Relaxed point defects in Cu2HgGeSeS3 (Cm)

Each is one defect in a periodic cell, named by the atoms that it adds and removes. Nearby atoms may have rearranged, and its site needn't be the most stable one. Unless it was free, the lattice is the bulk crystal's, which may come from another functional.

Ag in place of one Cu atom (AgCu23Ge12Hg12S36Se12), relaxed in r2SCAN:
96
Lattice="-11.9002 0 -5.3106 -0.1126 7.877 -10.6402 -0.1126 -7.877 -10.6402" pbc="T T T"
Hg -10.146 -0.035 -24.004
S -7.982 0 -22.582
Se -4.388 -0.005 -22.522
Cu -12.053 -2.079 -21.263
Cu -8.089 -1.852 -21.258
Cu -8.162 1.852 -21.276
S -6.131 -2.17 -20.126
S -10.089 -1.766 -20.134
S -10.133 1.762 -20.132
S -6.211 2.174 -20.118
Hg -10.048 -3.964 -18.743
Ge -10.126 -0.004 -18.71
Hg -6.139 0.004 -18.722
Ge -2.282 -0.012 -18.685
Hg -10.082 3.93 -18.724
S -7.912 -3.926 -17.288
S -11.878 0.017 -17.284
S -4.024 -0.022 -17.254
S -7.945 3.944 -17.275
Se -4.322 -3.942 -17.198
Se -8.289 0.009 -17.194
Se -0.413 0.007 -17.203
Se -4.351 3.941 -17.183
Cu -7.952 -5.774 -15.984
Cu -8.041 -2.081 -15.951
Cu -4.149 1.845 -15.957
Cu -0.202 2.088 -15.955
Ag -11.986 -6.068 -15.926
Cu -4.144 -1.867 -15.948
Cu -11.983 -1.797 -15.927
Cu -11.984 1.839 -15.935
Cu -8.072 2.1 -15.948
Cu -8.078 5.788 -15.948
S -6.041 -6.119 -14.799
S -10.025 -2.175 -14.799
S -2.166 -2.165 -14.839
S -6.103 -1.781 -14.785
S -6.118 1.761 -14.8
S -10.04 2.164 -14.785
S -2.18 2.156 -14.818
S -10.056 5.697 -14.795
S -6.111 6.104 -14.802
S -9.845 -5.706 -14.706
Hg -6.064 -3.967 -13.394
Ge -10.023 -3.926 -13.354
Ge -2.178 -3.916 -13.404
Hg -10.004 -0.015 -13.383
Ge -6.115 -0.004 -13.376
Hg -2.113 -0.017 -13.412
Ge -10.065 3.934 -13.368
Hg -6.062 3.93 -13.398
Ge -2.185 3.925 -13.402
S -11.797 -3.947 -11.951
S -3.917 -3.927 -11.957
S -3.924 3.933 -11.959
Se -0.32 -3.81 -11.95
S -7.861 0.006 -11.947
Se -4.265 0.004 -11.874
S -11.813 3.94 -11.941
Se -8.218 3.944 -11.864
Se -0.338 3.898 -11.897
Se -8.193 -3.916 -11.844
Cu -4.155 -5.78 -10.665
Cu -11.926 -2.102 -10.62
Cu -4.026 -2.084 -10.622
Cu -7.961 -1.837 -10.624
Cu -7.968 1.853 -10.621
Cu -11.92 2.085 -10.623
Cu -4.024 2.088 -10.624
Cu -4.039 5.777 -10.633
Cu -0.122 5.949 -10.626
S -6.013 -2.165 -9.473
S -9.946 -1.795 -9.511
S -2.071 -1.769 -9.476
S -9.965 1.747 -9.492
S -2.069 1.763 -9.481
S -6.014 2.166 -9.482
S -2.094 6.105 -9.48
S -2.277 -6.104 -9.4
Ge -6.075 -3.937 -8.057
Ge -10 -0.042 -8.093
Hg -6.011 -0.002 -8.061
Ge -2.103 -0.002 -8.056
Ge -6.046 3.938 -8.069
Hg -2.049 3.932 -8.078
Hg -2.054 -3.916 -8.036
S -11.783 -0.188 -6.762
S -3.856 0.002 -6.634
Se -8.177 0.003 -6.549
Se -0.261 -0.003 -6.545
Cu -4.02 -1.841 -5.307
Cu -3.961 1.85 -5.312
S -2.035 -2.2 -4.199
S -2.008 2.186 -4.177
Hg -2.056 -0.001 -2.826
Ge -6.015 -0.009 -2.737
